Relaxed point defects in Bi3InSe6 (R3m)

Each is one defect in a periodic cell, named by the atoms that it adds and removes. Nearby atoms may have rearranged, and its site needn't be the most stable one. Unless it was free, the lattice is the bulk crystal's, which may come from another functional.

In in place of one Bi atom (Bi20In8Se42, charge -2), relaxed in r2SCAN+rVV10:
70
Lattice="-8.1922 -7.0946 0 2.048 -10.6419 0 0 -2.3649 19.3497" pbc="T T T"
Bi -2.023 -3.533 0.001
Se -6.236 -5.957 1.447
Se 0.011 -2.276 1.446
Se -4.101 -9.473 1.542
Se 0.051 -9.502 1.455
Se -2.106 -5.949 1.543
Se -6.173 -13.042 1.55
Se -2.054 -12.998 1.564
Se -6.125 -15.374 4.327
Se -4.082 -11.821 4.333
Se 0.019 -11.818 4.323
Se -6.124 -8.277 4.33
Se -2.02 -8.288 4.324
Se -4.082 -4.726 4.329
Se 0.018 -4.725 4.326
Bi -6.138 -17.737 5.92
Bi -4.087 -14.185 5.919
Bi -6.14 -10.633 5.925
Bi -2.04 -10.646 5.918
Bi -4.08 -7.095 5.914
Bi 0.014 -7.091 5.91
Bi -2.044 -3.542 5.915
Se -4.086 -16.552 7.862
Se -6.143 -13.004 7.872
Se -2.039 -13.01 7.874
Se -4.091 -9.456 7.868
Se 0.007 -9.466 7.868
Se -2.039 -5.904 7.869
Se 0.008 -2.359 7.871
Bi -6.137 -15.373 9.831
Bi -2.045 -15.376 9.839
Bi -6.139 -8.277 9.842
Bi -2.04 -8.271 9.839
Bi -0.003 -4.73 9.84
Bi -4.094 -11.824 9.851
Bi -0.002 -11.824 9.854
Se -6.146 -17.729 11.428
Se -4.104 -14.191 11.42
Se -6.154 -10.635 11.427
Se -2.059 -10.636 11.428
Se -4.096 -7.099 11.423
Se -0.005 -7.093 11.417
Se -2.061 -3.548 11.429
Se -4.037 -16.533 14.297
Se -6.159 -13.046 14.27
Se -2.073 -12.93 14.258
Se -4.105 -9.406 14.271
Se -0.03 -9.443 14.287
Se -2.037 -5.906 14.263
Se -0.005 -2.363 14.308
In -6.123 -15.411 15.608
In -2.001 -15.274 15.592
In -4.147 -11.781 15.587
In -0.018 -11.799 15.591
In -6.138 -8.245 15.596
In -2.059 -8.249 15.585
In 0.011 -4.758 15.557
Se -6.138 -17.757 17.337
Se 0.007 -14.199 17.339
Se -6.156 -10.657 17.329
Se -4.116 -14.223 17.363
Se -2.035 -10.661 17.356
Se -4.063 -7.139 17.382
Se -0.034 -7.075 17.356
In -0.004 -2.368 19.151
Bi -4.103 -16.575 19.334
Bi -6.156 -13.011 19.329
Bi -2.045 -13.015 19.311
Bi -4.149 -9.452 19.291
Bi -0.031 -9.506 19.333
